Relaxed structures from a DFT study of these cases:
- W on Si's site in PtSi (Pnma)
- W on Pt's site in PtSi (Pnma)

They can include metastable forms and reference structures, such as a clean host or a free molecule. Learned potentials proposed many of the starting structures, and made any amorphous part.

A periodic cell (Pt96Si95W), relaxed in PBEsol:
192
Lattice="-11.1608 10.8233 0 11.1608 10.8233 0 0 -10.8233 -11.8373" pbc="T T T"
Si 4.605 -4.498 -11.37
Si 4.605 -0.914 -11.37
Si -0.951 6.312 -11.396
Si -0.951 9.923 -11.396
Si -0.983 -8.115 -11.33
Si -0.989 -4.508 -11.336
Si -6.568 -0.907 -11.333
Si -0.989 -0.904 -11.336
Si -6.579 2.703 -11.337
Si -0.983 2.704 -11.33
Si 4.582 2.708 -11.337
Si 4.593 6.318 -11.333
Pt -2.783 8.117 -10.775
Pt -2.804 -6.28 -10.698
Pt 2.774 -6.319 -10.696
Pt -2.796 -2.706 -10.71
Pt 2.788 -2.706 -10.701
Pt -8.386 0.904 -10.698
Pt -2.804 0.868 -10.698
Pt 2.774 0.907 -10.696
Pt 2.775 4.507 -10.698
Pt 2.752 8.117 -10.718
Pt 8.336 1.034 -10.611
Pt -2.824 4.378 -10.611
Pt -0.012 -6.315 -10.011
Pt -5.595 -2.706 -10.011
Pt -0.001 -2.706 -10.012
Pt 5.588 -2.706 -10.037
Pt -5.599 0.905 -10.011
Pt -0.012 0.903 -10.011
Pt 5.551 0.888 -10.017
Pt -5.61 4.524 -10.017
Pt -0.015 4.532 -10.026
Pt 5.562 4.507 -10.011
Pt -0.02 8.117 -10.031
Pt -0.015 11.703 -10.026
Si -3.78 -4.496 -9.375
Si 1.807 -4.507 -9.373
Si -3.78 -0.916 -9.375
Si 1.807 -0.905 -9.373
Si 7.392 -0.895 -9.417
Si -9.364 2.703 -9.374
Si 1.796 2.709 -9.374
Si -3.769 6.307 -9.417
Si 1.795 6.318 -9.383
Si 1.795 9.917 -9.383
Si -3.789 2.634 -9.327
Si 7.371 2.778 -9.327
Si -1.789 -2.706 -8.388
Si 3.804 -2.706 -8.392
Si -7.383 0.897 -8.376
Si -1.792 0.901 -8.376
Si 3.777 0.904 -8.375
Si -7.383 4.508 -8.375
Si -1.802 4.475 -8.366
Si 3.777 4.515 -8.376
Si 9.369 4.51 -8.376
Si -1.804 8.117 -8.41
Si 3.772 8.117 -8.392
Si -1.802 11.76 -8.366
Pt 5.612 -0.907 -7.757
Pt -5.549 6.318 -7.757
Pt 0.027 -4.503 -7.729
Pt -5.566 -0.901 -7.741
Pt 0.027 -0.908 -7.729
Pt -5.58 2.706 -7.733
Pt 0.012 2.715 -7.744
Pt 5.58 2.706 -7.733
Pt 0.011 6.318 -7.749
Pt 5.595 6.313 -7.741
Pt 0.011 9.917 -7.749
Pt 0.012 13.52 -7.744
Pt -2.764 -0.895 -7.088
Pt 2.817 -0.903 -7.06
Pt -8.359 2.7 -7.052
Pt 2.802 2.711 -7.052
Pt -8.344 6.314 -7.06
Pt -2.768 6.307 -7.076
Pt 2.804 6.319 -7.058
Pt 8.397 6.307 -7.088
Pt -2.768 9.928 -7.076
Pt 2.804 9.916 -7.058
Pt -2.787 2.672 -7.019
Pt 8.374 2.74 -7.019
Si 0.985 -2.706 -6.389
Si -4.588 0.89 -6.396
Si 0.993 0.903 -6.419
Si 6.577 0.902 -6.426
Si -10.168 4.509 -6.419
Si -4.584 4.509 -6.426
Si 0.987 4.516 -6.419
Si 6.573 4.522 -6.396
Si -4.577 8.117 -6.434
Si 0.983 8.117 -6.426
Si 6.542 8.117 -6.411
Si 0.987 11.719 -6.419
Si -0.996 -0.926 -5.39
Si -6.57 2.7 -5.413
Si -0.993 2.697 -5.416
Si 4.591 2.712 -5.413
Si -6.556 6.31 -5.434
Si -0.995 6.311 -5.429
Si 4.591 6.317 -5.416
Si 10.165 6.338 -5.39
Si -6.556 9.925 -5.434
Si -0.995 9.924 -5.429
Si 4.591 9.918 -5.416
Si -0.993 13.538 -5.416
Pt 8.397 8.117 -4.93
Pt 2.784 0.911 -4.789
Pt -8.376 4.5 -4.789
Pt -2.807 4.491 -4.782
Pt 2.774 4.521 -4.784
Pt -8.369 8.117 -4.795
Pt -2.8 8.117 -4.797
Pt 2.751 8.117 -4.781
Pt -2.807 11.744 -4.782
Pt 2.774 11.714 -4.784
Pt -2.814 0.835 -4.744
Pt 8.347 4.577 -4.744
Pt -0.008 0.911 -4.108
Pt -5.587 4.513 -4.103
Pt -0.02 4.51 -4.1
Pt 5.567 4.497 -4.102
Pt -5.587 8.117 -4.107
Pt -0.02 8.117 -4.102
Pt 5.552 8.117 -4.108
Pt -5.587 11.722 -4.103
Pt -0.02 11.725 -4.1
Pt 5.567 11.737 -4.102
Pt -0.008 15.324 -4.108
Pt 0.011 -2.706 -4.037
Si 1.839 -0.903 -3.473
Si -3.778 2.678 -3.46
Si 1.805 2.714 -3.458
Si -9.322 6.314 -3.473
Si -3.775 6.311 -3.47
Si 1.795 6.315 -3.455
Si -3.775 9.924 -3.47
Si 1.795 9.92 -3.455
Si 1.805 13.521 -3.458
Si -3.778 13.557 -3.46
Si 7.494 6.46 -3.352
Si 7.494 9.775 -3.352
Si -1.777 0.916 -2.46
Si -1.801 4.518 -2.467
Si 3.779 4.51 -2.463
Si -7.362 8.117 -2.466
Si -1.8 8.117 -2.471
Si 3.786 8.117 -2.454
Si -7.371 11.735 -2.468
Si -1.801 11.716 -2.467
Si 3.779 11.725 -2.463
Si -1.777 15.318 -2.46
Si 3.79 15.323 -2.468
W 9.161 8.117 -2.256
Pt 0.083 -0.876 -1.851
Pt 0.083 17.111 -1.851
Pt 0.011 2.714 -1.823
Pt -5.549 6.318 -1.827
Pt 0.01 6.315 -1.824
Pt 5.574 6.29 -1.848
Pt -5.549 9.917 -1.827
Pt 0.01 9.92 -1.824
Pt 5.574 9.945 -1.848
Pt -5.567 13.514 -1.831
Pt 0.011 13.521 -1.823
Pt 5.594 13.545 -1.831
Pt -2.772 2.744 -1.134
Pt 2.798 2.708 -1.135
Pt -2.772 6.321 -1.145
Pt 2.783 6.311 -1.132
Pt -8.314 9.932 -1.146
Pt -2.772 9.914 -1.145
Pt 2.783 9.924 -1.132
Pt -2.772 13.491 -1.134
Pt 2.798 13.526 -1.135
Pt 2.846 17.127 -1.146
Pt 8.33 10.197 -0.978
Pt -2.831 16.861 -0.978
Si 6.599 8.117 -0.598
Si 1.007 0.91 -0.505
Si -4.589 4.515 -0.496
Si 0.99 4.513 -0.495
Si -4.586 8.117 -0.496
Si 0.994 8.117 -0.497
Si -4.589 11.72 -0.496
Si 0.99 11.722 -0.495
Si 6.519 11.773 -0.47
Si -4.642 15.285 -0.47
Si 1.007 15.325 -0.505
Si 0.963 18.941 -0.543

A periodic cell (Pt95Si96W), relaxed in PBEsol:
192
Lattice="-11.1608 10.8233 0 11.1608 10.8233 0 0 -10.8233 -11.8373" pbc="T T T"
Si -0.987 -8.117 -11.343
Si -0.995 -4.507 -11.339
Si 4.595 -4.509 -11.334
Si -6.576 -0.903 -11.348
Si -0.995 -0.905 -11.339
Si 4.595 -0.902 -11.334
Si -6.57 2.705 -11.343
Si -0.987 2.706 -11.343
Si 4.591 2.706 -11.343
Si -0.99 6.314 -11.325
Si 4.584 6.315 -11.348
Si -0.99 9.921 -11.325
Pt -2.802 -6.322 -10.735
Pt 2.778 -6.31 -10.704
Pt -2.813 -2.706 -10.711
Pt 2.774 -2.706 -10.698
Pt -8.388 0.909 -10.705
Pt -2.802 0.91 -10.735
Pt 2.778 0.898 -10.704
Pt 8.358 0.918 -10.679
Pt -2.803 4.494 -10.679
Pt 2.773 4.503 -10.705
Pt -2.805 8.117 -10.672
Pt 2.769 8.117 -10.702
Pt -0.007 -6.309 -10.019
Pt -5.6 -2.706 -10.031
Pt -0.026 -2.706 -10.012
Pt 5.566 -2.706 -10.008
Pt -5.596 0.892 -10.023
Pt -0.007 0.898 -10.019
Pt 5.565 0.907 -10.009
Pt -5.596 4.505 -10.009
Pt -0.013 4.509 -10.009
Pt 5.565 4.519 -10.023
Pt -0.017 8.117 -10.008
Pt -0.013 11.726 -10.009
Si -3.784 -4.523 -9.397
Si 1.801 -4.509 -9.378
Si -3.784 -0.888 -9.397
Si 1.801 -0.902 -9.378
Si 7.383 -0.895 -9.367
Si -9.362 2.709 -9.376
Si -3.784 2.689 -9.378
Si 1.798 2.702 -9.376
Si 7.377 2.723 -9.378
Si -3.778 6.306 -9.367
Si 1.792 6.309 -9.379
Si 1.792 9.926 -9.379
Si -1.806 -2.706 -8.358
Si 3.783 -2.706 -8.375
Si -7.382 0.906 -8.385
Si -1.799 0.928 -8.411
Si 3.782 0.905 -8.38
Si -7.379 4.506 -8.38
Si -1.797 4.507 -8.37
Si 3.779 4.506 -8.385
Si 9.361 4.484 -8.411
Si -1.8 8.117 -8.364
Si 3.77 8.117 -8.384
Si -1.797 11.728 -8.37
Pt -5.594 -0.926 -7.761
Pt 5.566 6.337 -7.761
Pt 0.026 -4.502 -7.739
Pt 0.026 -0.909 -7.739
Pt 5.6 -0.897 -7.737
Pt -5.563 2.69 -7.739
Pt 0.016 2.697 -7.737
Pt 5.597 2.722 -7.739
Pt -5.561 6.309 -7.737
Pt 0.01 6.314 -7.735
Pt 0.01 9.921 -7.735
Pt 0.016 13.538 -7.737
Pt -2.785 -0.851 -7.139
Pt 2.811 -0.898 -7.056
Pt -8.357 2.708 -7.056
Pt -2.773 2.71 -7.056
Pt 2.804 2.704 -7.056
Pt 8.388 2.702 -7.056
Pt -8.35 6.309 -7.056
Pt 2.79 6.305 -7.058
Pt 8.376 6.263 -7.139
Pt 2.79 9.929 -7.058
Pt -2.773 6.31 -7.042
Pt -2.773 9.925 -7.042
Si 1.001 -2.706 -6.422
Si -4.604 0.878 -6.425
Si 0.979 0.89 -6.409
Si 6.573 0.913 -6.415
Si -10.181 4.522 -6.409
Si -4.588 4.499 -6.415
Si 0.986 4.504 -6.414
Si 6.557 4.533 -6.425
Si -4.59 8.117 -6.414
Si 0.999 8.117 -6.411
Si 6.593 8.117 -6.443
Si 0.986 11.731 -6.414
Si -1.015 -0.927 -5.423
Si -6.572 2.702 -5.419
Si -1.008 2.689 -5.408
Si 4.589 2.709 -5.419
Si -6.572 6.312 -5.417
Si -0.989 6.312 -5.41
Si 4.592 6.306 -5.436
Si 10.145 6.339 -5.423
Si -6.572 9.923 -5.417
Si -0.989 9.923 -5.41
Si 4.592 9.929 -5.436
Si -1.008 13.546 -5.408
W 8.411 8.117 -4.853
Pt -2.819 0.834 -4.781
Pt 2.774 0.901 -4.783
Pt -8.387 4.511 -4.783
Pt -2.806 4.488 -4.776
Pt 2.775 4.507 -4.784
Pt 8.342 4.577 -4.781
Pt -8.383 8.117 -4.779
Pt -2.805 8.117 -4.777
Pt 2.798 8.117 -4.783
Pt -2.806 11.747 -4.776
Pt 2.775 11.727 -4.784
Pt 0.045 -2.706 -4.103
Pt -0.027 0.882 -4.097
Pt -5.597 4.509 -4.097
Pt -0.015 4.503 -4.094
Pt 5.569 4.507 -4.097
Pt -5.601 8.117 -4.097
Pt -0.003 8.117 -4.092
Pt 5.559 8.117 -4.135
Pt -5.597 11.726 -4.097
Pt -0.015 11.732 -4.094
Pt 5.569 11.728 -4.097
Pt -0.027 15.353 -4.097
Si 1.783 -0.9 -3.454
Si -3.775 2.669 -3.469
Si 1.796 2.702 -3.46
Si -9.378 6.312 -3.454
Si -3.78 6.306 -3.463
Si 1.806 6.314 -3.457
Si -3.78 9.929 -3.463
Si 1.806 9.92 -3.457
Si 1.796 13.533 -3.46
Si -3.775 13.566 -3.469
Si 7.399 6.39 -3.429
Si 7.399 9.845 -3.429
Si -1.808 0.879 -2.458
Si -1.799 4.5 -2.462
Si 3.789 4.516 -2.463
Si -7.384 8.117 -2.455
Si -1.798 8.117 -2.464
Si 3.806 8.117 -2.463
Si 9.282 8.117 -2.526
Si -7.384 11.726 -2.464
Si -1.799 11.734 -2.462
Si 3.789 11.718 -2.463
Si 3.777 15.332 -2.464
Si -1.808 15.355 -2.458
Pt -0.013 -0.921 -1.81
Pt 0.017 2.697 -1.823
Pt -5.566 6.315 -1.827
Pt 0.02 6.312 -1.821
Pt 5.609 6.312 -1.817
Pt -5.566 9.92 -1.827
Pt 0.02 9.923 -1.821
Pt 5.609 9.923 -1.817
Pt -5.564 13.535 -1.827
Pt 0.017 13.538 -1.823
Pt 5.596 13.523 -1.827
Pt -0.013 17.155 -1.81
Pt -2.772 2.693 -1.146
Pt 2.806 2.715 -1.141
Pt -2.771 6.31 -1.148
Pt 2.816 6.321 -1.139
Pt -8.367 9.928 -1.138
Pt -2.771 9.925 -1.148
Pt 2.816 9.914 -1.139
Pt 8.378 9.924 -1.086
Pt -2.772 13.542 -1.146
Pt 2.806 13.52 -1.141
Pt -2.783 17.134 -1.086
Pt 2.793 17.13 -1.138
Si 0.985 0.892 -0.504
Si -4.594 4.506 -0.512
Si 0.994 4.507 -0.505
Si -4.59 8.117 -0.507
Si 0.993 8.117 -0.497
Si 6.579 8.117 -0.487
Si -4.594 11.729 -0.512
Si 0.994 11.728 -0.505
Si 6.579 11.729 -0.49
Si -4.582 15.33 -0.49
Si 0.985 15.343 -0.504
Si 0.984 18.941 -0.494
